Crystal record: Li2CrOCl5 (Cm)

Li2CrOCl5 was built from Li2MoOF5 (Cm; itself a constructed crystal) by replacing Mo by Cr, then replacing F by Cl.

Method
Our DFT code relaxed the cell in HSE06, with our DFT code's soft PAW datasets, plane waves to 420 eV, Gaussian smearing of 0.02 eV, and energies, forces and stresses corrected to twice the k-points along each axis by r2SCAN's change. That geometry also served for PBEsol+U (VASP; U = 3 eV on Cr d). A copy was also relaxed with r2SCAN (our DFT code).

Computing times, on virtual CPUs of a shared AMD EPYC server
Method | k-points | One run
HSE06 (our DFT code) | 3×3×3 | 2.5 min on 1 CPU
r2SCAN (our DFT code) | 5×5×5 | 2.8 min on 1 CPU
PBEsol+U (VASP) | 5×5×5 | not given
One run is the wall time to compute the 9-atom cell from scratch, at fixed geometry with those k-points, plus any analysis of its bands, orbitals and charges, which differs between methods. Semilocal runs correct the energies, forces and stresses of HSE06 (our DFT code) for a coarse k-mesh, and a single run's time leaves them out.

The HSE06 k-mesh is coarse, which can put its gap about 0.05 eV off. Bulk Li2CrOCl5 was computed with parallel spins. At its relaxed geometry under PBEsol, the lower of two antiparallel starts ends within 15 meV per magnetic atom, so the true order is left open. That test may not hold for HSE06, which finds much larger moments.

Structure
The crystal is monoclinic (Cm). Its primitive cell in extended XYZ format, in Å:
9
Lattice="3.242 -5.4878 -0.7569 3.242 5.4878 -0.7569 -1.4466 0 6.1084" pbc="T T T"
Li 2.536 -3.761 0.104
Li 2.536 3.761 0.104
O 1.505 0 3.191
Cl 4.613 0 0.222
Cl 3.919 -1.616 3.022
Cl 3.919 1.616 3.022
Cl 1.703 1.579 0.726
Cl 1.703 -1.579 0.726
Cr 2.626 0 2.181

Properties
Method | Band gap (eV) | Formation energy (eV/atom) | Spin moment per atom (μB) | Volume per atom (Å³)
HSE06 | 2.62 | −1.370 | 0.11 | 22.82
r2SCAN | 1.48 | −1.544 | 0.11 | 22.33
PBEsol+U | 1.36 | n/a | 0.11 | n/a

The hybrid revPBE0 in our DFT code has no result, as it relaxes the crystal to another structure. PBEsol+DMFT in the program w2dynamics has no result, as its self-consistent loop didn't settle.

Stability
At 0 K, HSE06 finds no imaginary vibration at the zone centre.